Relaxed point defects in Ag2CdSiTe4 (I-4)

Each is one defect in a periodic cell, named by the atoms that it adds and removes. Nearby atoms may have rearranged, and its site needn't be the most stable one. Unless it was free, the lattice is the bulk crystal's, which may come from another functional.

One Te vacancy (Ag12Cd6Si6Te23, charge +2), relaxed in r2SCAN+rVV10:
47
Lattice="-9.5468 3.1823 -6.1269 -3.1823 9.5468 6.1269 3.1823 9.5468 -6.1269" pbc="T T T"
Ag -6.432 9.371 -9.207
Cd -2.891 12.222 -8.659
Ag -6.796 16.187 -8.739
Te -7.872 14.075 -7.553
Te -7.971 7.846 -7.484
Te -5.072 11.076 -7.511
Si -5.969 6.818 -6.561
Ag -3.054 9.649 -6.167
Si -6.367 12.714 -6.07
Si -6.376 19.109 -6.095
Te -4.782 7.874 -4.693
Te -1.442 11.336 -4.659
Te -4.779 14.137 -4.728
Te -7.851 17.606 -4.695
Te 1.425 7.692 -4.605
Te -7.885 11.329 -4.601
Ag -3.177 6.275 -3.126
Cd -6.407 9.549 -3.076
Cd -0.094 9.469 -3.081
Ag -9.643 12.788 -3.09
Cd -6.231 15.905 -3.146
Ag -3.172 12.717 -3.021
Te -1.84 8.006 -1.473
Te -4.646 11.021 -1.478
Te -8.1 14.439 -1.517
Te -1.702 14.431 -1.488
Te -4.6 17.433 -1.46
Te -1.681 1.73 -1.445
Te -4.592 4.695 -1.387
Te -8.066 8.06 -1.375
Te -10.974 11.102 -1.398
Ag -0.41 18.718 -0.302
Ag -6.327 12.738 -0.083
Ag 0.047 12.754 -0.097
Si -3.101 3.209 0.044
Ag -0.029 6.569 0.044
Si -3.229 9.534 -0.013
Si -3.193 15.869 -0.046
Ag -6.301 6.392 0.057
Te -1.655 11.008 1.32
Te -1.558 4.676 1.422
Te -8.057 11.104 1.383
Te -4.707 14.423 1.369
Te -4.7 8.139 1.497
Cd -3.173 12.672 2.921
Cd -3.119 6.398 3.041
Ag -6.397 9.665 3.047

One Te vacancy (Ag12Cd6Si6Te23, charge -2), relaxed in r2SCAN+rVV10:
47
Lattice="-9.5468 3.1823 -6.1269 -3.1823 9.5468 6.1269 3.1823 9.5468 -6.1269" pbc="T T T"
Ag -6.532 15.778 -9.065
Ag -6.094 9.573 -8.989
Te -4.712 11.583 -7.796
Te -7.633 7.824 -7.517
Te -7.906 14.118 -7.398
Ag -3.245 9.752 -6.295
Ag -9.409 9.481 -6.146
Si -6.268 12.621 -6.142
Ag 3.027 9.391 -6.011
Si -6.297 6.224 -5.915
Te -4.657 7.891 -4.755
Te -1.428 11.245 -4.705
Te -4.784 14.154 -4.731
Te -7.821 17.611 -4.679
Te 1.502 7.614 -4.561
Te -7.768 11.2 -4.639
Cd -8.053 4.612 -4.489
Cd 0.021 9.477 -3.061
Ag -3.165 12.656 -3.062
Cd -6.259 15.883 -3.067
Ag -3.275 6.313 -2.951
Cd -6.238 9.429 -3.046
Ag -9.409 12.701 -3.006
Te -4.682 4.356 -1.648
Te -8.082 7.965 -1.456
Te -1.633 1.662 -1.402
Te -1.714 7.978 -1.38
Te -7.961 14.414 -1.412
Te -1.72 14.395 -1.444
Te -4.548 17.45 -1.434
Te -4.617 11.025 -1.347
Te -10.945 11.079 -1.346
Ag -6.175 6.197 -0.164
Si -3.151 3.203 -0.042
Si -3.159 9.494 0.048
Si -3.216 15.854 0.026
Si -9.455 9.543 0.069
Ag -6.484 12.561 0.148
Ag -0.062 12.732 0.094
Te -1.6 4.608 1.447
Te -4.721 8.042 1.44
Te -1.673 10.925 1.542
Te -4.733 14.403 1.462
Te -8.356 11.15 1.663
Ag -6.381 9.7 2.956
Cd -3.104 6.391 3.1
Cd -3.099 12.812 3.125

One Te vacancy (Ag12Cd6Si6Te23, charge +1, atomic moments summing to 0.5 μB), relaxed in r2SCAN+rVV10:
47
Lattice="-9.5468 3.1823 -6.1269 -3.1823 9.5468 6.1269 3.1823 9.5468 -6.1269" pbc="T T T"
Ag -6.365 9.466 -9.339
Ag -6.787 16.174 -8.773
Cd -2.873 12.243 -8.704
Te -7.779 7.91 -7.566
Te -5.061 11.109 -7.547
Te -7.884 14.087 -7.547
Ag -3.114 9.606 -6.196
Si -6.362 6.382 -6.117
Ag -9.449 9.613 -6.141
Si -6.368 12.716 -6.073
Te -7.834 17.596 -4.751
Te -4.798 7.841 -4.75
Te -1.475 11.306 -4.684
Te -4.804 14.17 -4.732
Te 1.402 7.742 -4.649
Te -7.853 11.294 -4.618
Ag -3.189 6.381 -3.103
Cd -6.285 9.531 -3.107
Cd -0.124 9.471 -3.057
Ag -3.182 12.719 -3.052
Ag -9.528 12.807 -3.078
Cd -6.299 15.898 -3.108
Te -1.688 1.76 -1.469
Te -1.72 14.428 -1.478
Te -8.091 14.472 -1.477
Te -4.608 17.426 -1.478
Te -4.578 4.703 -1.401
Te -1.787 7.998 -1.379
Te -8.056 8.089 -1.438
Te -10.954 11.109 -1.444
Te -4.631 11.054 -1.435
Ag -0.414 18.718 -0.378
Ag -0.013 12.716 -0.056
Ag -6.347 12.808 -0.1
Si -3.12 3.198 0.046
Ag -6.323 6.409 0.012
Si -9.551 9.563 -0.007
Si -3.201 9.563 0.015
Si -3.221 15.868 -0.037
Te -1.582 4.678 1.413
Te -1.679 11.012 1.426
Te -8.041 11.09 1.357
Te -4.71 14.443 1.415
Te -4.705 8.138 1.476
Cd -3.142 6.399 3.045
Ag -6.395 9.656 3.047
Cd -3.108 12.804 3.036

One Te vacancy (Ag12Cd6Si6Te23, charge -1, atomic moments summing to 0.5 μB), relaxed in r2SCAN+rVV10:
47
Lattice="-9.5468 3.1823 -6.1269 -3.1823 9.5468 6.1269 3.1823 9.5468 -6.1269" pbc="T T T"
Ag -6.054 9.588 -8.991
Ag -6.508 15.86 -9.023
Te -4.7 11.613 -7.806
Te -7.665 7.85 -7.562
Te -7.876 14.123 -7.456
Ag -3.259 9.726 -6.317
Ag -9.429 9.509 -6.141
Si -6.266 12.64 -6.146
Si -6.329 6.297 -6.017
Si -6.257 19.08 -6.015
Te -4.722 7.847 -4.748
Te -7.776 11.219 -4.657
Te -1.438 11.24 -4.71
Te -4.805 14.158 -4.699
Te -7.828 17.587 -4.677
Cd -8.03 4.69 -4.568
Te 1.517 7.608 -4.532
Cd 0 9.472 -3.069
Ag -3.163 12.655 -3.064
Ag -3.281 6.294 -2.95
Cd -6.261 9.46 -3.039
Ag -9.433 12.693 -3.013
Cd -6.282 15.883 -3.027
Te -4.676 4.345 -1.623
Te -1.61 1.66 -1.382
Te -8.039 7.976 -1.406
Te -1.732 7.98 -1.398
Te -4.619 11.032 -1.35
Te -8.012 14.385 -1.37
Te -1.719 14.382 -1.439
Te -4.553 17.448 -1.415
Te -10.919 11.05 -1.337
Ag -6.165 6.174 -0.115
Si -3.146 3.195 -0.025
Si -3.167 9.491 0.043
Si -3.199 15.853 0.028
Ag -0.16 18.873 0.04
Ag -0.04 12.707 0.063
Ag -6.469 12.543 0.181
Te -1.582 4.613 1.444
Te -4.706 8.038 1.456
Te -1.658 10.922 1.515
Te -4.728 14.418 1.462
Te -8.341 11.146 1.701
Ag -6.364 9.685 2.975
Cd -3.107 6.376 3.113
Cd -3.113 12.778 3.083

One Te vacancy (Ag12Cd6Si6Te23, charge -3, atomic moments summing to 0.5 μB), loosely relaxed in r2SCAN+rVV10:
47
Lattice="-9.5468 3.1823 -6.1269 -3.1823 9.5468 6.1269 3.1823 9.5468 -6.1269" pbc="T T T"
Ag -6.438 12.682 -11.978
Ag -6.489 15.575 -9.227
Ag -6.108 9.573 -8.918
Te -4.739 11.637 -7.8
Te -7.639 7.776 -7.453
Te -7.94 14.145 -7.36
Ag -3.218 9.818 -6.336
Ag -9.433 9.483 -6.1
Si -6.29 12.639 -6.126
Ag -9.603 15.971 -5.976
Si -6.223 6.16 -5.898
Te -4.583 7.9 -4.825
Te -1.423 11.271 -4.688
Te -4.792 14.172 -4.716
Te -7.815 17.664 -4.671
Te 1.514 7.61 -4.55
Te -7.736 11.171 -4.608
Cd -7.772 4.487 -4.375
Cd -6.238 9.292 -3.061
Cd 0.048 9.497 -3.061
Cd -6.255 15.943 -3.079
Ag -3.288 6.295 -2.965
Ag -3.21 12.65 -3.037
Ag -9.44 12.685 -3.017
Te -4.713 4.355 -1.673
Te -8.105 7.804 -1.605
Te -7.911 14.384 -1.459
Te -1.608 1.621 -1.375
Te -1.723 7.984 -1.387
Te -4.68 10.993 -1.368
Te -1.719 14.4 -1.444
Te -4.502 17.478 -1.448
Te -11.043 11.154 -1.326
Ag -6.22 6.185 -0.26
Si -3.156 3.218 -0.076
Si -3.203 9.483 0.041
Si -9.41 9.612 0.027
Si -3.215 15.857 0.033
Ag -6.523 12.519 0.187
Te -4.792 8.037 1.412
Te -1.646 4.612 1.478
Te -1.696 10.918 1.516
Te -4.712 14.37 1.461
Te -8.458 11.292 1.733
Ag -6.42 9.822 2.869
Cd -3.116 6.449 3.099
Cd -3.083 12.788 3.159

One Ag vacancy (Ag11Cd6Si6Te24, charge -1), relaxed in r2SCAN+rVV10:
47
Lattice="-9.5468 3.1823 -6.1269 -3.1823 9.5468 6.1269 3.1823 9.5468 -6.1269" pbc="T T T"
Ag -6.442 9.63 -9.285
Te -7.784 7.889 -7.603
Te -4.922 11.242 -7.608
Te -7.814 14.232 -7.593
Ag -3.145 9.577 -6.164
Si -6.373 12.727 -6.15
Si -6.37 6.374 -6.124
Ag -9.536 9.523 -6.118
Ag -9.547 15.91 -6.122
Te -7.941 4.835 -4.92
Te 1.563 7.899 -4.896
Te -4.833 7.844 -4.722
Te -7.88 11.296 -4.676
Te -1.501 11.293 -4.687
Te -4.868 14.175 -4.7
Te -7.862 17.64 -4.683
Cd -6.428 3.252 -3.166
Ag -9.486 6.284 -3.171
Ag -3.181 6.373 -3.069
Cd -6.361 9.54 -3.067
Cd 0.062 9.486 -3.144
Ag -3.201 12.721 -3.063
Cd -6.372 15.904 -3.056
Ag -9.628 12.65 -2.987
Te -4.672 4.695 -1.46
Te -8.097 7.997 -1.475
Te -1.712 8.057 -1.448
Te -4.636 11.039 -1.411
Te -8.111 14.408 -1.449
Te -1.748 14.402 -1.444
Te -4.609 17.383 -1.446
Te -1.655 1.627 -1.228
Te -11.062 11.107 -1.227
Si -3.197 3.196 -0.034
Ag -6.347 6.391 0.015
Si -9.539 9.521 -0.031
Si -3.17 9.537 0.015
Ag -6.413 12.709 0.025
Si -3.183 15.888 0.036
Te -1.71 4.644 1.457
Te -4.669 8.107 1.482
Te -8.045 10.946 1.477
Te -1.679 10.994 1.467
Te -4.696 14.419 1.457
Cd -3.114 6.416 3.154
Ag -6.292 9.624 3.159
Cd -3.239 12.67 3.153

One Cd vacancy (Ag12Cd5Si6Te24, charge -2), relaxed in r2SCAN+rVV10:
47
Lattice="-9.5468 3.1823 -6.1269 -3.1823 9.5468 6.1269 3.1823 9.5468 -6.1269" pbc="T T T"
Ag -6.294 9.392 -9.329
Cd -3.19 12.673 -9.185
Ag -6.366 15.905 -9.156
Te -7.824 7.867 -7.552
Te -4.933 11.155 -7.576
Te -7.798 14.215 -7.501
Ag -3.046 9.381 -6.299
Si -6.332 6.302 -6.188
Si -6.275 12.729 -6.073
Si -0.028 12.71 -6.137
Si -6.413 19.084 -6.087
Ag -3.33 15.791 -5.961
Ag -9.393 16.067 -5.961
Te -7.868 4.906 -4.689
Te -4.877 7.823 -4.723
Te 1.514 7.787 -4.683
Te -1.543 11.232 -4.732
Te -7.872 11.283 -4.691
Te -5.147 14.292 -4.471
Te -7.527 17.529 -4.488
Ag -3.211 12.843 -3.191
Ag -3.214 6.341 -3.092
Cd -6.357 9.554 -3.053
Cd 0.036 9.564 -3.056
Cd -0.043 15.934 -3.052
Ag -9.407 12.838 -2.957
Ag -3.352 19.032 -2.978
Te -7.951 14.738 -1.65
Te -4.751 17.082 -1.666
Te -1.775 1.666 -1.472
Te -1.757 8.048 -1.455
Te -10.961 11.069 -1.476
Te -4.604 11.1 -1.45
Te -4.683 4.7 -1.394
Te -8.089 8.064 -1.412
Te -1.688 14.363 -1.393
Ag -6.491 12.889 -0.157
Si -3.202 15.948 -0.071
Ag -0.008 6.369 0.007
Si -3.197 9.565 -0.001
Ag -0.001 19.079 -0.009
Te -1.709 4.616 1.448
Te -4.737 8.128 1.436
Te -8.002 11.049 1.365
Te -1.632 10.982 1.435
Te -4.674 14.455 1.402
Cd -3.166 12.726 3.044

One Si vacancy (Ag12Cd6Si5Te24, charge -4), relaxed in r2SCAN+rVV10:
47
Lattice="-9.5468 3.1823 -6.1269 -3.1823 9.5468 6.1269 3.1823 9.5468 -6.1269" pbc="T T T"
Ag -6.397 12.725 -12.084
Ag -6.169 9.578 -9.107
Cd -3.261 12.465 -9.138
Ag -6.578 15.882 -9.135
Te -7.792 7.878 -7.542
Te -5.012 11.346 -7.448
Te -7.733 14.131 -7.45
Ag -3.353 9.547 -6.315
Ag -9.451 15.852 -6.29
Si -6.372 6.313 -6.121
Si -0.046 12.737 -6.146
Si -6.358 19.033 -6.128
Ag -9.497 9.669 -5.987
Ag -3.188 15.795 -5.927
Te -1.588 11.287 -4.783
Te -7.764 11.374 -4.817
Te -4.953 14.072 -4.819
Te -4.921 7.81 -4.666
Te -7.837 17.601 -4.681
Te -7.849 4.93 -4.584
Te 1.462 7.798 -4.513
Cd -6.135 15.828 -3.165
Cd -6.635 9.599 -3.143
Ag -9.495 12.543 -3.121
Ag -3.219 12.889 -3.138
Ag -3.196 19.095 -3.067
Ag -3.197 6.396 -3.05
Cd 0.032 9.854 -3.001
Cd 0.018 15.891 -3.036
Te -4.613 11.008 -1.553
Te -4.656 4.644 -1.501
Te -1.713 8.104 -1.476
Te -8.121 14.44 -1.541
Te -1.711 1.675 -1.415
Te -8.109 7.958 -1.402
Te -11.025 11.054 -1.355
Te -1.724 14.415 -1.377
Te -4.626 17.433 -1.371
Ag -6.314 12.772 -0.154
Si -3.187 9.567 -0.035
Si -3.141 15.958 0.044
Te -7.983 11.005 1.334
Te -1.685 4.674 1.358
Te -4.672 8.086 1.428
Te -1.66 10.978 1.435
Te -4.683 14.463 1.433
Cd -3.132 12.729 3.07

One Si vacancy (Ag12Cd6Si5Te24, charge -3, atomic moments summing to 0.7 μB), relaxed in r2SCAN+rVV10:
47
Lattice="-9.5468 3.1823 -6.1269 -3.1823 9.5468 6.1269 3.1823 9.5468 -6.1269" pbc="T T T"
Ag -6.388 12.728 -12.105
Ag -6.524 15.884 -9.16
Ag -6.21 9.558 -9.138
Cd -3.266 12.522 -9.143
Te -7.804 7.886 -7.533
Te -5.047 11.338 -7.486
Te -7.701 14.148 -7.466
Ag -3.35 9.574 -6.242
Ag -9.46 15.854 -6.208
Si -6.355 6.326 -6.142
Si -0.04 12.728 -6.143
Si -6.359 19.046 -6.122
Ag -9.517 9.658 -5.971
Ag -3.173 15.797 -5.939
Te -7.755 11.377 -4.856
Te -4.958 14.091 -4.84
Te -4.932 7.836 -4.662
Te -1.578 11.288 -4.74
Te -7.822 17.59 -4.665
Te -7.84 4.94 -4.616
Te 1.472 7.791 -4.551
Ag -3.2 6.404 -3.068
Cd -6.66 9.612 -3.137
Ag -9.485 12.52 -3.141
Ag -3.241 12.888 -3.147
Cd -6.126 15.815 -3.128
Cd 0.053 9.773 -2.99
Cd 0.012 15.911 -3.033
Te -4.617 11.004 -1.563
Te -4.646 4.653 -1.494
Te -1.715 8.086 -1.468
Te -8.122 14.423 -1.547
Te -1.711 1.673 -1.417
Te -8.104 7.965 -1.387
Te -11.017 11.059 -1.359
Te -1.725 14.404 -1.393
Te -4.63 17.451 -1.365
Ag -6.323 12.749 -0.154
Si -3.186 9.57 -0.038
Si -3.157 15.942 0.038
Te -1.696 4.661 1.385
Te -4.671 8.095 1.423
Te -7.998 11.011 1.362
Te -1.653 10.968 1.444
Te -4.695 14.453 1.425
Ag -6.371 9.55 3.057
Cd -3.133 12.736 3.07

One interstitial Te atom (Ag12Cd6Si6Te25, charge -2), loosely relaxed in r2SCAN+rVV10:
49
Lattice="-9.5468 3.1823 -6.1269 -3.1823 9.5468 6.1269 3.1823 9.5468 -6.1269" pbc="T T T"
Cd -3.37 12.65 -9.295
Ag -6.658 9.683 -9.2
Te -7.272 14.064 -7.959
Te -7.948 7.787 -7.645
Te -4.857 10.982 -7.543
Si -6.401 6.361 -6.212
Si -6.343 12.524 -6.211
Si -0.262 12.72 -6.074
Ag -3.504 15.594 -6.116
Ag -3.228 9.461 -5.87
Ag -7.997 15.147 -5.498
Te -7.972 4.92 -4.842
Te -8.02 11.242 -4.77
Te 1.392 8.09 -4.729
Te -7.933 17.775 -4.661
Te -4.995 7.753 -4.585
Te -5.062 14.015 -4.553
Te -1.73 11.351 -4.511
Ag -9.526 13.475 -3.789
Ag -9.474 6.812 -3.541
Ag -3.254 6.282 -2.972
Cd -6.468 9.642 -2.963
Cd -6.431 16.055 -2.99
Cd -0.114 9.715 -2.858
Ag -3.166 12.95 -2.731
Te -1.906 1.998 -1.488
Te -4.873 4.622 -1.477
Te -10.754 11.057 -1.514
Te -8.138 14.389 -1.502
Te -8.148 7.962 -1.448
Te -1.798 8.014 -1.368
Te -4.646 11.082 -1.352
Te -1.724 14.813 -1.384
Te -4.721 17.616 -1.429
Te -1.129 11.602 -0.119
Si -9.517 9.534 -0.001
Si -3.289 16.126 0.001
Ag -0.21 6.131 0.072
Ag -6.329 12.811 0.085
Si -3.076 9.677 0.18
Te -5.045 7.99 1.064
Te -8.033 11.014 1.446
Te -4.593 14.521 1.503
Te -2.125 4.762 1.564
Cd -2.293 12.915 2.112
Te -2.758 10.158 2.708
Ag -6.195 9.537 3.041
Cd -3.426 6.947 3.06
Ag -3.302 9.589 5.781

One interstitial Te atom (Ag12Cd6Si6Te25, charge -1, atomic moments summing to 0.6 μB), loosely relaxed in r2SCAN+rVV10:
49
Lattice="-9.5468 3.1823 -6.1269 -3.1823 9.5468 6.1269 3.1823 9.5468 -6.1269" pbc="T T T"
Cd -3.289 12.69 -9.286
Ag -6.617 9.698 -9.203
Te -7.452 14.049 -7.913
Te -7.913 7.885 -7.581
Te -4.843 11.06 -7.568
Si -6.404 6.386 -6.191
Si -6.334 12.578 -6.216
Ag -3.404 15.66 -6.239
Si -0.183 12.707 -6.091
Si -6.284 19.064 -6.074
Ag -3.191 9.486 -5.998
Ag -8.197 15.406 -5.674
Te -7.938 4.888 -4.85
Te 1.429 8.019 -4.788
Te -8.014 11.367 -4.723
Te -4.987 14.09 -4.664
Te -4.992 7.832 -4.632
Te -1.674 11.337 -4.556
Te -7.846 17.821 -4.544
Ag -9.478 13.613 -3.867
Ag -9.483 6.577 -3.345
Ag -3.274 6.443 -2.956
Cd -0.137 9.587 -2.98
Cd -6.491 9.658 -3.017
Cd -6.397 15.938 -3.009
Ag -3.288 12.851 -2.89
Te -1.811 1.957 -1.491
Te -4.756 4.629 -1.5
Te -8.119 7.987 -1.452
Te -10.75 10.979 -1.499
Te -8.18 14.384 -1.503
Te -4.691 17.547 -1.469
Te -4.712 11.06 -1.351
Te -1.782 14.633 -1.449
Te -1.815 8.096 -1.314
Ag -6.385 12.83 0.028
Si -3.269 16.054 -0.034
Ag -0.123 6.31 0.06
Si -3.239 9.616 0.217
Te -1.368 11.838 0.201
Te -5.007 7.904 1.214
Te -1.922 4.688 1.481
Te -7.978 11.017 1.459
Te -4.739 14.608 1.464
Cd -2.784 12.879 2.527
Te -2.618 10.026 2.704
Cd -3.287 6.63 3.046
Ag -6.219 9.56 3.07
Ag -3.206 9.541 5.735

One interstitial Te atom (Ag12Cd6Si6Te25, charge -3, atomic moments summing to 0.6 μB), loosely relaxed in r2SCAN+rVV10:
49
Lattice="-9.5468 3.1823 -6.1269 -3.1823 9.5468 6.1269 3.1823 9.5468 -6.1269" pbc="T T T"
Ag -6.594 9.647 -9.271
Cd -3.332 12.704 -9.277
Te -7.381 14.012 -8.041
Te -7.937 7.839 -7.655
Te -4.866 11.022 -7.58
Si -6.393 12.55 -6.25
Si -6.421 6.378 -6.225
Si -0.265 12.77 -6.061
Ag -3.426 15.672 -6.112
Ag -3.237 9.532 -5.929
Ag -7.907 15.094 -5.508
Te -7.972 4.961 -4.801
Te 1.425 8.031 -4.812
Te -8.045 11.268 -4.778
Te -5.081 14.076 -4.658
Te -7.881 17.737 -4.655
Te -4.991 7.775 -4.632
Te -1.735 11.397 -4.503
Ag -9.527 13.507 -3.87
Ag -9.541 6.741 -3.382
Ag -3.242 6.311 -3.026
Cd -0.162 9.581 -2.994
Cd -6.459 9.662 -3.025
Cd -6.463 15.994 -2.927
Ag -3.327 12.927 -2.822
Te -4.85 4.681 -1.477
Te -8.2 14.332 -1.493
Te -1.801 14.735 -1.464
Te -1.896 2.013 -1.389
Te -8.076 7.96 -1.442
Te -1.826 8.025 -1.417
Te -10.719 10.988 -1.409
Te -4.707 11.059 -1.381
Te -4.755 17.593 -1.411
Ag -0.179 6.253 -0.048
Te -1.084 11.684 -0.004
Ag -6.364 12.796 -0.007
Si -3.295 16.07 -0.041
Si -9.435 9.491 0.054
Si -3.073 9.704 0.285
Te -5.04 7.988 1.226
Te -2.031 4.801 1.506
Te -7.997 11.037 1.485
Te -4.631 14.498 1.459
Cd -2.433 12.837 2.214
Te -2.679 10.124 2.93
Cd -3.341 6.828 3.095
Ag -6.258 9.604 3.122
Ag -3.191 9.627 5.817

One interstitial Si atom (Ag12Cd6Si7Te24, charge +4), relaxed in r2SCAN+rVV10:
49
Lattice="-9.5468 3.1823 -6.1269 -3.1823 9.5468 6.1269 3.1823 9.5468 -6.1269" pbc="T T T"
Ag -6.4 12.809 -12.18
Ag -6.351 9.633 -9.205
Cd -3.241 12.708 -9.167
Te -7.738 7.914 -7.604
Te -7.656 14.255 -7.633
Te -4.921 11.209 -7.517
Si -6.352 6.356 -6.166
Ag -3.128 9.665 -6.092
Si -6.346 12.727 -6.117
Si -0.025 12.703 -6.073
Ag -3.128 15.735 -6.099
Ag -9.19 15.881 -6.101
Te -4.814 7.842 -4.788
Te -8.072 11.384 -4.818
Te -7.816 4.913 -4.721
Te -7.834 17.759 -4.669
Te 1.486 7.889 -4.615
Te -1.555 11.343 -4.57
Te -4.823 14.119 -4.612
Cd -6.72 9.397 -3.468
Cd -6.273 16.004 -3.175
Ag -3.392 6.441 -2.987
Cd 0.01 9.651 -3.005
Ag -9.232 6.408 -2.941
Ag -9.526 12.646 -2.913
Ag -3.218 12.723 -2.835
Te -8.126 14.551 -1.633
Te -4.608 4.604 -1.453
Te -1.666 7.953 -1.509
Te -1.852 1.572 -1.39
Te -11.11 11.065 -1.382
Te -4.664 17.504 -1.431
Te -7.918 8.119 -1.313
Te -4.775 10.926 -1.338
Te -1.663 14.491 -1.303
Si -3.251 12.72 -0.184
Si -3.189 9.311 -0.053
Ag -0.032 6.217 -0.021
Si -9.523 9.597 -0.028
Ag -6.802 12.818 -0.025
Si -3.201 16.118 0.021
Te -1.804 11.124 1.259
Te -4.658 14.318 1.291
Te -1.528 4.423 1.461
Te -4.69 7.982 1.453
Te -8.068 10.979 1.507
Cd -2.83 6.404 2.775
Ag -6.35 9.484 2.994
Cd -3.244 12.707 3.408

One interstitial Si atom (Ag12Cd6Si7Te24, charge +2), loosely relaxed in r2SCAN+rVV10:
49
Lattice="-9.5468 3.1823 -6.1269 -3.1823 9.5468 6.1269 3.1823 9.5468 -6.1269" pbc="T T T"
Ag -6.448 9.548 -9.277
Cd -3.219 12.725 -9.209
Te -4.921 11.151 -7.616
Te -7.69 14.139 -7.615
Te -7.843 7.923 -7.462
Si -6.369 6.387 -6.075
Ag -3.196 9.588 -6.09
Si -6.318 12.641 -6.114
Si -0.032 12.724 -6.14
Ag -3.181 15.897 -6.134
Ag -9.213 15.489 -5.83
Te -7.889 4.935 -4.684
Te -4.852 7.837 -4.671
Te 1.45 7.933 -4.744
Te -7.871 11.278 -4.665
Te -1.518 11.297 -4.663
Te -4.823 14.148 -4.694
Te -7.787 17.619 -4.696
Ag -9.553 6.408 -3.085
Ag -9.537 12.745 -3.081
Ag -3.25 6.36 -3.032
Cd -6.369 9.545 -3.05
Cd -0.072 9.578 -2.999
Ag -3.133 12.764 -2.988
Cd -6.325 15.75 -2.962
Te -1.765 1.693 -1.474
Te -11.039 11.085 -1.482
Te -4.704 17.52 -1.506
Te -4.672 4.659 -1.445
Te -8.104 8.032 -1.444
Te -1.758 8.013 -1.433
Te -4.637 11.069 -1.445
Te -8.154 14.391 -1.389
Te -1.727 14.518 -1.329
Si -3.236 9.507 -0.057
Si -9.54 9.603 -0.122
Ag 0.01 0.078 -0.046
Ag -6.354 12.742 -0.008
Si -3.306 16.055 -0.029
Ag -0.056 6.403 0.088
Te -1.708 4.614 1.433
Te -4.736 8.113 1.427
Te -8.097 11.011 1.383
Si -1.143 14.138 1.364
Te -4.742 14.545 1.412
Te -1.768 10.961 1.475
Cd -3.166 6.395 2.983
Ag -6.401 9.615 3.001
Cd -3.243 12.827 3.119

One interstitial Si atom (Ag12Cd6Si7Te24, charge +3, atomic moments summing to 0.6 μB), relaxed in r2SCAN+rVV10:
49
Lattice="-9.5468 3.1823 -6.1269 -3.1823 9.5468 6.1269 3.1823 9.5468 -6.1269" pbc="T T T"
Ag -6.382 12.791 -12.197
Ag -6.346 9.589 -9.214
Cd -3.211 12.713 -9.169
Te -7.736 7.901 -7.576
Te -7.73 14.264 -7.576
Te -4.935 11.225 -7.548
Si -6.345 6.348 -6.145
Ag -3.161 9.647 -6.111
Si -6.357 12.729 -6.119
Si -0.026 12.714 -6.09
Ag -3.162 15.783 -6.085
Ag -9.383 15.901 -6.106
Te -4.815 7.831 -4.755
Te -8.009 11.351 -4.767
Te -7.827 4.912 -4.702
Te -7.845 17.714 -4.693
Te 1.506 7.869 -4.642
Te -1.542 11.322 -4.609
Te -4.845 14.133 -4.623
Cd -6.636 9.412 -3.357
Cd -6.315 15.979 -3.134
Ag -9.358 6.373 -2.982
Ag -3.312 6.381 -3.036
Cd 0.029 9.631 -3.033
Ag -9.545 12.703 -2.976
Ag -3.206 12.715 -2.897
Te -8.096 14.489 -1.552
Te -1.67 7.964 -1.513
Te -1.823 1.605 -1.393
Te -4.624 4.641 -1.435
Te -4.744 10.897 -1.408
Te -11.063 11.077 -1.398
Te -1.667 14.528 -1.397
Te -4.665 17.503 -1.444
Te -7.998 8.066 -1.347
Si -3.18 9.337 -0.052
Si -3.227 12.72 -0.139
Ag -0.016 6.269 -0.021
Si -9.53 9.582 -0.027
Ag -6.591 12.802 0.004
Si -3.199 16.094 -0.001
Te -1.563 4.486 1.439
Te -4.701 8.013 1.449
Te -1.76 11.028 1.363
Te -4.661 14.417 1.394
Te -8.057 10.998 1.466
Cd -2.906 6.408 2.841
Ag -6.357 9.529 3.003
Cd -3.217 12.714 3.343

One interstitial Si atom (Ag12Cd6Si7Te24, charge +1, atomic moments summing to 0.5 μB), loosely relaxed in r2SCAN+rVV10:
49
Lattice="-9.5468 3.1823 -6.1269 -3.1823 9.5468 6.1269 3.1823 9.5468 -6.1269" pbc="T T T"
Ag -6.442 9.464 -9.382
Cd -3.2 12.709 -9.188
Te -4.915 11.083 -7.656
Te -7.648 14.106 -7.673
Te -7.856 7.943 -7.451
Si -6.29 12.603 -6.163
Ag -9.511 3.261 -6.148
Si -6.377 6.401 -6.104
Ag -3.168 9.594 -6.083
Si -0.039 12.713 -6.107
Ag -3.297 15.853 -6.111
Ag -9.111 15.212 -5.707
Te -7.745 17.678 -4.882
Te -7.853 4.945 -4.664
Te -4.844 7.832 -4.698
Te 1.429 7.984 -4.71
Te -7.895 11.305 -4.709
Te -4.879 14.104 -4.651
Te -1.556 11.326 -4.625
Ag -9.543 12.858 -3.178
Ag -9.504 6.448 -3.064
Cd -6.374 9.562 -3.136
Cd -6.384 15.904 -3.077
Ag -3.322 6.341 -3.006
Cd -0.13 9.573 -2.973
Ag -3.123 12.813 -2.9
Te -4.661 11.022 -1.469
Te -10.959 11.154 -1.495
Te -8.15 14.466 -1.471
Te -4.681 17.512 -1.515
Te -1.746 1.722 -1.442
Te -4.701 4.649 -1.387
Te -1.81 7.982 -1.409
Te -8.062 8.107 -1.45
Te -1.678 14.477 -1.208
Si -9.43 9.731 -0.087
Ag -6.304 12.843 -0.108
Si -3.364 9.408 -0.03
Si -3.298 16.072 0.008
Ag -0.088 6.379 0.123
Si -1.017 13.887 1.347
Te -1.94 10.888 1.445
Te -7.954 11.158 1.376
Te -4.787 14.585 1.426
Te -1.736 4.61 1.486
Te -4.819 7.99 1.471
Ag -6.372 9.648 3.01
Cd -3.149 6.399 3.096
Cd -3.27 12.877 3.102
